Relaxed point defects in BiGaO3 (R3c)

Each is one defect in a periodic cell, named by the atoms that it adds and removes. Nearby atoms may have rearranged, and its site needn't be the most stable one. Unless it was free, the lattice is the bulk crystal's, which may come from another functional.

One O vacancy (Bi12Ga12O35, charge +2), loosely relaxed in r2SCAN:
59
Lattice="5.5283 -6.3835 -4.5817 -2.7641 7.9794 -4.5817 5.5283 6.3835 4.5817" pbc="T T T"
O 3.102 0.168 -7.464
O 3.897 2.693 -7.53
Ga 2.749 1.634 -6.085
O 4.269 5.178 -5.252
O 5.174 -1.456 -5.245
O 4.397 1.133 -5.193
O 2.403 3.315 -5.222
O 7.154 5.487 -5.246
O 1.657 5.9 -5.223
Bi 5.515 -6.227 -4.593
Bi 2.794 -1.607 -4.609
Bi 5.493 3.224 -4.589
Ga 2.739 4.774 -3.862
Ga 5.514 0.03 -3.812
Ga 8.331 4.937 -3.753
O 4.071 3.651 -2.972
O 1.095 4.266 -2.954
O 3.168 6.433 -3.007
O 3.056 -3.091 -2.896
O 6.81 -1.098 -2.922
O 3.874 -0.546 -2.942
O 0.32 1.695 -2.917
O 5.872 1.674 -2.88
O 6.74 4.202 -2.903
O 1.314 8.466 -2.891
O 6.801 8.474 -2.88
O 3.851 9.054 -2.802
Bi 5.53 -3.151 -2.348
Bi 8.283 1.542 -2.267
Bi 2.744 1.596 -2.322
Bi 5.614 6.335 -2.297
Bi -0.006 6.468 -2.308
Ga 2.835 7.762 -1.707
Ga 0.001 3.23 -1.568
Ga 8.326 -1.659 -1.522
Ga 2.768 -1.6 -1.507
Ga 5.542 3.153 -1.528
O 4.196 11.564 -0.653
O 8.008 0.005 -0.564
O 2.397 0.084 -0.622
O 4.226 2.047 -0.638
O 9.79 2.107 -0.599
O 7.13 2.543 -0.572
O 1.612 2.66 -0.649
O 5.217 4.831 -0.617
O 7.021 6.844 -0.591
O 1.502 6.963 -0.638
O 4.369 7.405 -0.629
Bi 5.541 0.043 -0.08
Bi 5.533 9.57 -0.058
Bi 2.746 4.776 -0.018
Ga 2.792 1.61 0.747
Ga 8.258 1.589 0.827
Ga 5.51 6.414 0.756
O 3.096 3.298 1.604
O 3.957 9.995 1.556
O 6.778 5.251 1.686
O 3.959 5.75 1.711
Bi 5.587 3.374 2.103

One O vacancy (Bi12Ga12O35, charge +1, atomic moments summing to 0.6 μB), loosely relaxed in r2SCAN:
59
Lattice="5.5283 -6.3835 -4.5817 -2.7641 7.9794 -4.5817 5.5283 6.3835 4.5817" pbc="T T T"
O 3.119 0.153 -7.469
O 3.888 2.683 -7.532
Ga 2.764 1.625 -6.096
O 5.162 -1.48 -5.241
O 4.41 1.12 -5.212
O 2.407 3.305 -5.222
O 4.256 5.219 -5.23
O 7.158 5.66 -5.207
O 1.634 5.872 -5.22
Bi 5.519 -6.29 -4.595
Bi 0.025 3.177 -4.619
Bi 5.532 3.208 -4.604
Ga 5.51 0.014 -3.829
Ga 2.759 4.788 -3.849
Ga 8.33 4.91 -3.743
O 4.085 3.668 -2.964
O 3.077 -3.102 -2.904
O 6.807 -1.109 -2.925
O 3.87 -0.543 -2.945
O 0.323 1.678 -2.913
O 5.871 1.68 -2.912
O 1.125 4.247 -2.935
O 6.74 4.2 -2.924
O 3.109 6.463 -2.943
O 1.287 8.464 -2.931
O 6.808 8.454 -2.896
O 3.917 9.004 -2.904
Bi 5.528 -3.167 -2.332
Bi 2.759 1.599 -2.328
Bi 8.285 1.568 -2.307
Bi 0.015 6.433 -2.322
Bi 5.548 6.379 -2.302
Ga 2.778 7.938 -1.593
Ga 2.756 -1.599 -1.521
Ga 8.309 -1.629 -1.532
Ga -0.002 3.212 -1.55
Ga 5.542 3.172 -1.536
O 8.002 0.039 -0.606
O 2.394 0.09 -0.643
O 4.233 2.062 -0.645
O 9.783 2.081 -0.613
O 7.144 2.582 -0.611
O 1.623 2.666 -0.647
O 5.215 4.854 -0.638
O 1.481 6.874 -0.634
O 7.016 6.853 -0.602
O 4.377 7.406 -0.625
O 4.222 11.579 -0.612
Bi 5.543 0.014 -0.05
Bi 2.762 4.787 -0.019
Bi 8.281 4.776 -0.024
Ga 2.762 1.613 0.737
Ga 8.298 1.594 0.777
Ga 5.523 6.382 0.767
O 3.102 3.289 1.634
O 4.003 10.015 1.601
O 6.767 5.204 1.686
O 3.926 5.794 1.687
Bi 5.555 3.232 2.212

One Ga vacancy (Bi12Ga11O36, charge -3), loosely relaxed in r2SCAN:
59
Lattice="5.5283 -6.3835 -4.5817 -2.7641 7.9794 -4.5817 5.5283 6.3835 4.5817" pbc="T T T"
Bi 2.756 1.603 -8.973
O 4.094 2.602 -7.492
Bi 2.726 4.497 -6.817
O 4.274 5.213 -5.265
O 7.156 5.832 -5.286
O 5.14 -1.513 -5.218
O 1.617 5.864 -5.207
O 4.471 0.986 -5.028
O 2.43 3.369 -5.017
Bi 2.761 -1.445 -4.604
Bi 5.383 3.115 -4.628
Bi 0.106 3.171 -4.615
Ga 8.255 4.699 -3.905
Ga 5.57 -0.029 -3.799
Ga 2.73 4.822 -3.77
O 6.832 -1.184 -2.98
O 6.626 4.199 -2.97
O 3.189 6.48 -2.979
O 1.316 8.404 -2.976
O 3.887 9.047 -2.984
O 3.072 -3.062 -2.932
O 3.893 -0.528 -2.893
O 0.315 1.695 -2.899
O 5.901 1.655 -2.885
O 4.02 3.615 -2.896
O 1.088 4.277 -2.883
O 8.469 6.319 -2.919
O 6.754 8.642 -2.91
Bi 2.732 1.573 -2.369
Bi 8.309 1.617 -2.349
Bi -0.229 6.535 -2.246
Bi 5.833 6.518 -2.248
Ga 8.287 -1.62 -1.591
Ga 5.534 3.205 -1.567
Ga 2.789 7.956 -1.597
Ga 2.766 -1.609 -1.535
Ga -0.017 3.222 -1.549
O 2.435 0.085 -0.66
O 7.955 0.064 -0.678
O 4.255 2.034 -0.673
O 9.767 2.078 -0.659
O 1.628 2.663 -0.659
O 7.173 2.665 -0.672
O 1.539 6.825 -0.669
O 4.411 7.467 -0.668
O 2.393 9.649 -0.702
O 5.187 4.84 -0.632
O 4.259 11.601 -0.637
O 6.947 6.823 -0.435
Bi 5.545 -0.058 -0.078
Bi 2.76 4.803 -0.105
Ga 2.833 1.608 0.682
Ga 8.247 1.673 0.692
Ga 5.505 6.368 0.764
O 3.17 3.284 1.59
O 3.878 5.849 1.603
O 4.008 10.002 1.635
O 6.787 5.264 1.717
Bi 5.555 3.211 2.231

One Bi vacancy (Bi11Ga12O36, charge -3), loosely relaxed in r2SCAN:
59
Lattice="5.5283 -6.3835 -4.5817 -2.7641 7.9794 -4.5817 5.5283 6.3835 4.5817" pbc="T T T"
O 3.127 -0.07 -7.252
O 3.998 2.757 -7.256
Bi 2.807 4.717 -6.91
Ga 2.775 1.597 -6.262
O 4.254 5.26 -5.255
O 5.192 -1.525 -5.246
O 4.401 1.046 -5.195
O 2.432 3.28 -5.172
O 7.123 5.715 -5.243
O 1.607 5.819 -5.218
Bi 5.524 3.2 -4.656
Ga 5.539 0.001 -3.857
Ga 2.747 4.803 -3.841
Ga 8.291 4.878 -3.848
O 6.82 -1.138 -2.961
O 3.909 -0.564 -2.961
O 4.056 3.686 -2.956
O 6.688 4.2 -2.958
O 3.114 6.485 -2.968
O 1.282 8.466 -2.962
O 3.897 9.012 -2.981
O 3.058 -3.115 -2.935
O 0.323 1.682 -2.937
O 5.838 1.673 -2.945
O 1.131 4.232 -2.927
O 6.659 8.493 -2.652
Bi 2.774 1.56 -2.309
Bi 8.31 1.643 -2.304
Bi -0.107 6.357 -2.34
Bi 5.609 6.476 -2.323
Ga 5.526 3.227 -1.592
Ga 2.758 7.952 -1.586
Ga 2.74 -1.59 -1.536
Ga 8.343 -1.568 -1.535
Ga -0.008 3.141 -1.546
O 2.544 0.107 -0.662
O 4.25 2.113 -0.671
O 7.112 2.636 -0.667
O 1.486 6.842 -0.652
O 4.398 7.425 -0.661
O 2.456 9.616 -0.677
O 7.938 0.085 -0.641
O 9.694 2.144 -0.647
O 1.625 2.649 -0.64
O 5.219 4.879 -0.627
O 7.023 6.858 -0.58
O 4.258 11.616 -0.626
Bi 5.483 0.042 -0.059
Bi 2.778 4.773 -0.051
Bi 5.551 9.567 -0.065
Bi 8.286 4.768 -0.05
Ga 2.653 1.539 0.734
Ga 8.377 1.544 0.739
Ga 5.541 6.371 0.768
O 3.105 3.275 1.598
O 3.904 5.82 1.632
O 4.039 10.03 1.617
O 6.823 5.254 1.664
Bi 5.518 3.188 2.271

One interstitial O atom (Bi12Ga12O37, charge -2), loosely relaxed in r2SCAN:
61
Lattice="5.5283 -6.3835 -4.5817 -2.7641 7.9794 -4.5817 5.5283 6.3835 4.5817" pbc="T T T"
O 3.15 0.111 -7.542
O 3.844 2.691 -7.471
O 1.36 2.977 -6.696
Ga 2.803 1.699 -6.061
O 5.165 -1.541 -5.185
O 4.44 1.01 -5.24
O 4.244 5.25 -5.187
O 1.527 5.546 -5.217
O 2.665 3.014 -4.598
Bi 0.286 3.244 -4.638
Bi 5.543 3.242 -4.587
Ga 5.562 0.004 -3.847
Ga 2.846 4.793 -3.769
O 6.38 7.743 -3.771
O 3.074 -2.971 -3.069
O 6.835 -1.192 -3.056
O 6.76 4.273 -2.961
O 3.888 9.042 -3.012
O 3.961 -0.51 -2.893
O 0.459 1.686 -2.868
O 5.871 1.71 -2.938
O 3.058 6.505 -2.923
O 1.234 8.487 -2.82
O 4.198 3.81 -2.721
O 1.245 4.29 -2.747
Bi 5.404 -3.218 -2.443
Bi 8.276 1.665 -2.378
Bi 2.83 1.661 -2.326
Bi 5.508 6.307 -2.328
Bi 0.042 6.369 -2.318
Ga 2.779 -1.561 -1.575
Ga 8.22 -1.542 -1.557
Ga 0.015 3.181 -1.539
Ga 5.59 3.235 -1.46
Ga 2.792 8.011 -1.536
O 7.564 0.167 -0.973
O 1.646 12.213 -0.759
O 7.259 2.748 -0.68
O 7.006 6.927 -0.691
O 4.254 11.646 -0.682
O 2.597 0.079 -0.58
O 9.815 1.966 -0.611
O 1.68 2.647 -0.592
O 1.523 6.843 -0.625
O 4.412 7.492 -0.622
O 2.425 9.687 -0.646
O 4.369 2.082 -0.536
O 5.308 4.833 -0.419
Bi 5.45 0.038 -0.055
Bi 8.285 4.85 -0.101
Bi 2.8 4.79 -0.043
Ga 2.877 11.152 0.725
Ga 8.403 1.532 0.843
Ga 2.733 1.592 0.788
Ga 5.539 6.44 0.757
O 3.138 3.292 1.653
O 6.84 5.355 1.713
O 3.905 5.912 1.68
O 4.09 10.101 1.752
Bi 5.529 3.235 2.185
Bi 5.521 6.243 4.444

One interstitial O atom (Bi12Ga12O37, charge -1, atomic moments summing to 0.9 μB), loosely relaxed in r2SCAN:
61
Lattice="5.5283 -6.3835 -4.5817 -2.7641 7.9794 -4.5817 5.5283 6.3835 4.5817" pbc="T T T"
O 3.016 0.16 -7.53
O 3.866 2.679 -7.488
O 1.351 2.856 -6.765
Ga 2.803 1.677 -6.054
O 7.15 5.848 -5.278
O 5.16 -1.52 -5.188
O 4.437 1.006 -5.237
O 4.236 5.189 -5.229
O 1.555 5.598 -5.214
O 2.636 3.053 -4.666
Bi 2.773 -1.489 -4.645
Bi 0.245 3.235 -4.625
Bi 5.547 3.212 -4.564
O 6.255 7.91 -3.859
Ga 5.567 -0.01 -3.841
Ga 2.844 4.792 -3.778
Ga 8.368 4.79 -3.838
O 6.814 -1.244 -3.062
O 3.07 -2.943 -3.004
O 3.86 9.08 -2.989
O 3.939 -0.495 -2.909
O 0.429 1.711 -2.885
O 5.89 1.671 -2.916
O 6.763 4.218 -2.92
O 3.133 6.502 -2.936
O 1.253 8.443 -2.852
O 1.239 4.306 -2.765
O 4.197 3.796 -2.743
Bi 5.446 -3.238 -2.399
Bi 8.345 1.659 -2.351
Bi 2.839 1.672 -2.328
Bi 5.522 6.285 -2.29
Bi 0.042 6.37 -2.327
Ga 8.244 -1.644 -1.606
Ga 2.782 -1.553 -1.544
Ga 0.025 3.207 -1.531
Ga 5.61 3.202 -1.47
Ga 2.796 8.018 -1.535
O 7.653 0.037 -0.962
O 1.522 6.826 -0.65
O 2.56 0.097 -0.588
O 9.834 2.022 -0.617
O 4.351 2.079 -0.552
O 1.678 2.657 -0.595
O 7.257 2.664 -0.636
O 7.018 6.909 -0.632
O 4.426 7.478 -0.64
O 2.423 9.691 -0.644
O 4.236 11.692 -0.64
O 5.324 4.848 -0.49
Bi 2.803 4.783 -0.079
Bi 5.489 0.034 -0.041
Ga 2.76 1.587 0.776
Ga 5.545 6.434 0.771
Ga 8.33 1.693 0.852
O 3.153 3.277 1.647
O 3.912 5.876 1.647
O 6.831 5.364 1.728
O 4.095 10.11 1.719
Bi 5.543 3.26 2.237
Bi 5.559 6.307 4.451

One interstitial O atom (Bi12Ga12O37, charge -3, atomic moments summing to 0.8 μB), loosely relaxed in r2SCAN:
61
Lattice="5.5283 -6.3835 -4.5817 -2.7641 7.9794 -4.5817 5.5283 6.3835 4.5817" pbc="T T T"
O 3.167 0.086 -7.572
O 3.863 2.621 -7.541
O 1.378 2.966 -6.712
Ga 2.785 1.677 -6.072
O 4.426 1.002 -5.268
O 5.178 -1.514 -5.237
O 1.584 5.574 -5.217
O 4.524 5.436 -4.77
Bi 0.277 3.246 -4.66
O 2.7 2.988 -4.578
Bi 5.506 3.277 -4.596
Ga 5.546 0.004 -3.852
Ga 2.827 4.811 -3.797
O 6.421 7.716 -3.795
O 6.821 -1.173 -3.004
O 6.719 4.306 -2.978
O 3.907 9.003 -3
O 3.941 -0.544 -2.926
O 0.465 1.696 -2.885
O 5.798 1.718 -2.936
O 2.989 6.502 -2.856
O 1.227 4.274 -2.775
O 1.242 8.504 -2.809
O 4.133 3.797 -2.663
Bi 5.517 -3.284 -2.562
Bi 2.823 1.693 -2.372
Bi 8.257 1.667 -2.403
Bi 5.454 6.285 -2.436
Bi 0.04 6.371 -2.335
Ga 2.828 -1.59 -1.573
Ga 8.258 -1.512 -1.496
Ga 0.003 3.181 -1.541
Ga 5.558 3.232 -1.457
Ga 2.777 8.02 -1.51
O 7.573 0.207 -0.953
O 1.73 12.234 -0.797
O 9.777 1.955 -0.668
O 7.229 2.757 -0.723
O 7.01 6.9 -0.686
O 4.284 11.619 -0.684
O 2.627 0.047 -0.578
O 1.678 2.632 -0.609
O 1.508 6.854 -0.588
O 4.396 7.525 -0.587
O 2.399 9.7 -0.641
O 4.366 2.07 -0.501
O 5.271 4.82 -0.398
Bi 8.272 4.83 -0.079
Bi 5.44 0.022 -0.035
Bi 2.796 4.809 -0.007
Ga 5.538 6.456 0.718
Ga 2.862 11.149 0.702
Ga 8.413 1.508 0.83
Ga 2.771 1.592 0.765
O 8.406 3.365 1.543
O 3.101 3.296 1.687
O 6.806 5.376 1.735
O 3.894 5.927 1.681
O 4.072 10.081 1.725
Bi 5.609 3.256 2.154
Bi 5.581 6.245 4.41

One interstitial Ga atom (Bi12Ga13O36, charge +3), loosely relaxed in r2SCAN:
61
Lattice="5.5283 -6.3835 -4.5817 -2.7641 7.9794 -4.5817 5.5283 6.3835 4.5817" pbc="T T T"
O 3.092 0.05 -7.584
O 4.035 2.624 -7.438
Bi 2.857 5.013 -6.656
Ga 2.79 1.629 -6.165
O 5.107 -1.455 -5.254
O 7.113 5.722 -5.258
O 4.404 1.089 -5.219
O 2.506 3.312 -5.129
O 4.283 5.375 -5.108
O 1.624 5.874 -5.145
Bi 5.456 3.178 -4.609
Bi 2.806 7.971 -4.552
Ga 5.481 -4.719 -4.062
Ga 5.525 0.019 -3.868
Ga 8.248 4.669 -3.775
Ga 2.771 4.766 -3.685
O 3.029 -3.024 -2.964
O 3.873 -0.516 -2.967
O 0.377 1.745 -2.988
O 6.77 -1.093 -2.858
O 5.852 1.678 -2.924
O 4.046 3.614 -2.884
O 6.626 4.249 -2.881
O 1.124 4.313 -2.885
O 3.134 6.469 -2.873
O 1.373 8.514 -2.868
O 6.952 8.756 -2.947
O 3.945 9 -2.866
Bi 2.798 1.514 -2.357
Bi 2.678 10.956 -2.412
Bi 8.176 1.58 -2.343
Bi 0.003 6.447 -2.341
Bi 5.592 6.375 -2.331
Ga -0.022 3.302 -1.697
Ga 2.859 -1.625 -1.636
Ga 8.317 -1.533 -1.534
Ga 5.486 3.215 -1.52
Ga 2.796 7.927 -1.471
O 5.15 4.937 -0.659
O 7.039 6.897 -0.674
O 4.183 11.807 -0.67
O 2.543 0.028 -0.611
O 8.006 0.138 -0.615
O 4.168 2.114 -0.61
O 9.702 2.307 -0.638
O 7.084 2.633 -0.613
O 1.511 6.806 -0.591
O 4.452 7.489 -0.615
O 2.451 9.649 -0.624
O 1.356 2.521 -0.505
Bi 8.361 4.753 -0.123
Bi 5.583 9.516 -0.087
Bi 2.769 4.784 -0.007
Ga 5.506 6.425 0.717
Ga 2.845 1.578 0.766
Ga 8.219 1.635 0.758
O 3.845 5.864 1.633
O 4.059 10.014 1.591
O 3.079 3.278 1.678
O 6.66 5.395 1.836
Bi 5.851 5.694 4.035

One interstitial Ga atom (Bi12Ga13O36, charge +1), loosely relaxed in r2SCAN:
61
Lattice="5.5283 -6.3835 -4.5817 -2.7641 7.9794 -4.5817 5.5283 6.3835 4.5817" pbc="T T T"
O 4.032 2.481 -7.558
O 3.102 0.079 -7.526
Bi 3.509 4.483 -6.597
Ga 2.709 1.502 -6.109
O 5.34 -1.594 -5.16
O 4.37 1.005 -5.205
O 2.396 3.124 -5.094
O 1.706 5.75 -5.131
O 4.475 5.828 -4.725
Bi 5.587 3.166 -4.579
Bi 2.832 7.737 -4.614
Ga 8.322 4.802 -3.862
Ga 5.505 0.016 -3.821
Ga 4.574 -2.663 -3.728
Ga 2.688 4.726 -3.723
O 3.974 -0.83 -2.993
O 1.066 4.197 -2.953
O 6.853 -1.085 -2.862
O 0.31 1.668 -2.906
O 5.85 1.672 -2.911
O 4.026 3.628 -2.903
O 6.698 4.258 -2.939
O 1.29 8.351 -2.939
O 6.836 8.413 -2.937
O 3.948 8.825 -2.895
O 2.982 6.353 -2.726
Bi 5.355 6.378 -2.454
Bi 2.693 1.485 -2.368
Bi 8.224 1.719 -2.355
Bi -0.018 6.454 -2.33
Ga 0.042 3.177 -1.672
Ga 2.872 -1.697 -1.543
Ga 8.415 -1.432 -1.484
Ga 5.387 3.094 -1.546
Ga 2.728 7.961 -1.508
O 2.443 -0.029 -0.701
O 8.139 0.272 -0.69
O 4.224 1.907 -0.682
O 1.648 2.547 -0.71
O 7.04 2.614 -0.656
O 2.392 9.665 -0.661
O 4.293 11.586 -0.666
O 1.746 12.256 -0.706
O 5.338 4.801 -0.64
O 1.429 6.888 -0.556
O 6.928 6.88 -0.602
O 4.327 7.394 -0.585
O 9.79 2.304 -0.529
Bi 7.677 4.818 -0.284
Bi 5.539 9.561 -0.113
Bi 0.018 0.023 -0.041
Bi 2.642 4.817 0.005
Ga 2.873 1.523 0.65
Ga 8.242 1.513 0.775
Ga 5.398 6.45 0.757
O 3.094 3.23 1.612
O 8.399 3.22 1.614
O 6.711 5.291 1.621
O 3.851 5.826 1.628
O 4.04 10.042 1.621
Bi 5.572 3.186 2.241

One interstitial Ga atom (Bi12Ga13O36, charge +2, atomic moments summing to 0.9 μB), loosely relaxed in r2SCAN:
61
Lattice="5.5283 -6.3835 -4.5817 -2.7641 7.9794 -4.5817 5.5283 6.3835 4.5817" pbc="T T T"
O 3.128 0.071 -7.53
O 4.008 2.501 -7.513
Bi 3.374 4.581 -6.65
Ga 2.779 1.536 -6.111
O 5.39 -1.614 -5.197
O 4.405 0.961 -5.212
O 1.713 5.746 -5.174
O 2.543 3.173 -5.106
O 4.497 5.49 -4.863
Bi 0.04 3.211 -4.699
Bi 5.574 3.226 -4.557
Bi 2.73 7.852 -4.596
Ga 4.449 -2.584 -3.854
Ga 8.334 4.783 -3.861
Ga 5.518 0.043 -3.82
Ga 2.739 4.745 -3.731
O 3.982 -0.828 -3.014
O 1.118 4.186 -2.963
O 6.827 -1.088 -2.867
O 0.349 1.654 -2.915
O 5.855 1.678 -2.898
O 6.733 4.235 -2.911
O 1.272 8.362 -2.928
O 6.836 8.432 -2.922
O 3.897 8.905 -2.883
O 4.028 3.617 -2.849
O 3.047 6.403 -2.809
Bi 5.403 6.444 -2.408
Bi 2.688 1.489 -2.345
Bi 8.194 1.677 -2.328
Bi -0.006 6.434 -2.345
Ga 0.056 3.146 -1.693
Ga 2.862 -1.688 -1.556
Ga 8.417 -1.493 -1.488
Ga 5.378 3.095 -1.531
Ga 2.733 7.966 -1.503
O 2.458 -0.033 -0.68
O 1.638 2.533 -0.683
O 5.368 4.833 -0.654
O 4.297 11.568 -0.68
O 1.756 12.267 -0.675
O 8.069 0.181 -0.639
O 4.225 1.929 -0.607
O 7.024 2.589 -0.629
O 1.473 6.848 -0.566
O 6.943 6.926 -0.647
O 4.359 7.398 -0.614
O 2.381 9.663 -0.649
O 9.762 2.301 -0.538
Bi 7.61 4.85 -0.329
Bi 0.023 -0.002 -0.022
Bi 2.607 4.82 0.007
Ga 2.823 1.545 0.7
Ga 8.227 1.499 0.785
Ga 5.383 6.447 0.78
O 8.417 3.196 1.649
O 6.725 5.294 1.607
O 3.837 5.817 1.635
O 4.076 10.017 1.587
O 2.998 3.227 1.703
Bi 5.576 3.17 2.256

One interstitial Bi atom (Bi13Ga12O36, charge +5), loosely relaxed in r2SCAN:
61
Lattice="5.5283 -6.3835 -4.5817 -2.7641 7.9794 -4.5817 5.5283 6.3835 4.5817" pbc="T T T"
O 3.213 -0.017 -7.585
O 3.875 2.517 -7.62
Bi 3.403 5.127 -6.361
Ga 2.833 1.607 -6.213
O 4.378 0.896 -5.246
O 2.854 3.334 -5.185
O 1.753 5.803 -5.202
O 7.241 5.829 -5.153
O 5.164 -1.881 -5.093
Bi -2.261 7.463 -4.898
O 4.567 5.55 -4.761
Bi 5.436 3.132 -4.492
Bi 2.502 7.997 -4.517
Bi 5.073 -3.989 -3.912
Ga 5.447 -0.04 -3.836
Ga 8.206 4.661 -3.776
Ga 2.734 4.784 -3.555
O 3.127 -3.162 -3.16
O 0.571 1.73 -3.159
O 6.782 8.691 -3.059
O 3.845 -0.602 -3.009
O 1.065 4.285 -3.015
O 6.744 -1.003 -2.759
O 5.642 1.64 -2.827
O 6.593 4.236 -2.838
O 2.963 6.502 -2.778
O 1.137 8.431 -2.773
O 3.713 9.077 -2.788
O 3.972 3.651 -2.74
Bi 8.018 1.604 -2.403
Bi 2.852 1.519 -2.31
Bi 0.046 6.411 -2.338
Bi 5.469 6.385 -2.329
Ga 0.009 3.18 -1.938
Ga 2.946 -1.726 -1.728
Ga 5.425 3.263 -1.418
Ga 2.692 7.973 -1.41
Ga 8.545 -1.32 -1.331
O 9.858 1.88 -1.125
O 7.015 6.952 -0.81
O 4.277 11.738 -0.832
O 2.729 -0.088 -0.608
O 7.804 0.234 -0.631
O 1.458 2.453 -0.599
O 7.08 2.706 -0.623
O 5.09 5.003 -0.63
O 4.373 7.53 -0.582
O 2.287 9.688 -0.611
O 1.469 6.759 -0.468
O 4.174 2.173 -0.403
Bi 8.177 4.907 -0.178
Bi 5.535 9.496 -0.247
Bi 2.704 4.83 0.058
Ga 5.487 6.433 0.745
Ga 7.921 1.527 0.754
Ga 2.745 1.635 0.824
O 4.059 9.923 1.404
O 6.782 5.286 1.578
O 3.853 5.852 1.689
O 2.765 3.26 1.902
Bi 5.449 3.146 2.253

One interstitial Bi atom (Bi13Ga12O36, charge +3), loosely relaxed in r2SCAN:
61
Lattice="5.5283 -6.3835 -4.5817 -2.7641 7.9794 -4.5817 5.5283 6.3835 4.5817" pbc="T T T"
O 3.883 2.653 -7.587
O 3.083 0.091 -7.402
Ga 2.805 1.655 -6.16
O 2.305 3.344 -5.416
O 1.64 5.927 -5.367
O 4.273 5.162 -5.296
O 5.202 -1.5 -5.163
O 4.431 1.149 -5.24
Ga 5.564 6.397 -5.177
O 7.231 5.766 -5.007
Bi 5.657 3.166 -4.67
Ga 2.724 4.789 -4.251
Ga 5.461 0.067 -3.857
Ga 8.336 4.789 -3.712
O 3.961 3.663 -3.051
O 3.169 6.412 -3.064
O 3.804 -0.495 -3
O 5.883 1.736 -2.952
O 1.203 4.283 -3.018
O 3.091 -3.106 -2.904
O 0.326 1.681 -2.88
O 1.26 8.331 -2.944
O 6.806 8.446 -2.9
O 6.706 4.229 -2.815
O 3.847 9.062 -2.821
Bi 5.317 -3.209 -2.565
O 6.425 -0.883 -2.489
Bi 2.73 1.51 -2.411
Bi -0.076 6.446 -2.362
Bi 2.822 11.101 -2.252
Bi 8.345 1.664 -2.238
Bi 5.748 6.415 -2.203
Bi 2.869 4.832 -1.571
Ga 2.764 7.995 -1.554
Ga 2.704 -1.591 -1.546
Ga 5.608 3.134 -1.531
Ga 0.001 3.198 -1.485
O 2.402 0.105 -0.672
O 4.251 2.045 -0.681
O 1.69 2.737 -0.659
O 1.511 6.804 -0.685
O 7.177 2.601 -0.566
O 5.172 4.828 -0.629
O 4.376 7.337 -0.595
O 9.826 2.062 -0.536
O 7.063 6.904 -0.546
O 2.493 9.611 -0.536
O 4.287 11.623 -0.546
O 7.904 0.148 -0.442
Bi 5.452 0.046 -0.154
Bi 0.024 0.041 -0.056
Bi 8.257 4.82 -0.06
Bi 5.432 9.507 -0.032
Ga 2.788 1.541 0.709
Ga 5.488 6.358 0.832
Ga 8.232 1.579 0.85
Bi 2.592 4.716 1.134
O 6.805 5.23 1.647
O 4.071 10.013 1.744
O 3.223 2.893 1.992
O 4.074 5.898 2.078

One interstitial Bi atom (Bi13Ga12O36, charge +4, atomic moments summing to 0.9 μB), loosely relaxed in r2SCAN:
61
Lattice="5.5283 -6.3835 -4.5817 -2.7641 7.9794 -4.5817 5.5283 6.3835 4.5817" pbc="T T T"
O 3.192 -0.037 -7.567
O 3.886 2.504 -7.577
Bi 3.339 5.174 -6.355
Ga 2.826 1.611 -6.174
O 5.18 -1.748 -5.215
O 4.362 0.913 -5.214
O 7.235 5.837 -5.159
O 2.769 3.314 -5.15
O 1.697 5.809 -5.131
Bi -2.251 7.435 -4.89
O 4.565 5.543 -4.764
Bi 5.406 3.147 -4.514
Bi 2.462 8.002 -4.513
Bi 5.048 -4.115 -3.911
Ga 5.47 -0.023 -3.832
Ga 8.201 4.643 -3.777
Ga 2.729 4.789 -3.55
O 0.591 1.744 -3.174
O 3.902 -0.662 -2.993
O 1.067 4.279 -3.004
O 6.708 8.622 -3.005
O 6.586 4.223 -2.852
O 6.808 -0.96 -2.789
O 5.629 1.66 -2.839
O 2.974 6.498 -2.767
O 1.135 8.446 -2.788
O 3.683 9.076 -2.796
O 3.974 3.662 -2.734
Bi 8.039 1.575 -2.416
Bi 2.849 1.541 -2.314
Bi 0.016 6.353 -2.293
Bi 5.473 6.381 -2.343
Ga 0.017 3.18 -1.917
Ga 2.935 -1.728 -1.717
Ga 8.526 -1.335 -1.356
Ga 5.444 3.256 -1.425
Ga 2.693 7.977 -1.422
O 9.867 1.861 -1.188
O 7.022 6.912 -0.797
O 4.254 11.773 -0.798
O 2.726 -0.066 -0.619
O 7.824 0.232 -0.635
O 1.524 2.466 -0.639
O 7.103 2.703 -0.638
O 5.113 4.989 -0.617
O 4.386 7.535 -0.589
O 2.276 9.698 -0.625
O 1.468 6.804 -0.476
O 4.201 2.162 -0.411
Bi 8.203 4.897 -0.163
Bi 5.569 9.507 -0.246
Bi 2.722 4.824 0.053
Ga 5.514 6.437 0.738
Ga 7.884 1.523 0.754
Ga 2.735 1.65 0.824
O 4.065 9.922 1.398
O 8.616 3.204 1.461
O 6.812 5.32 1.604
O 3.886 5.867 1.687
O 2.852 3.298 1.852
Bi 5.412 3.137 2.233
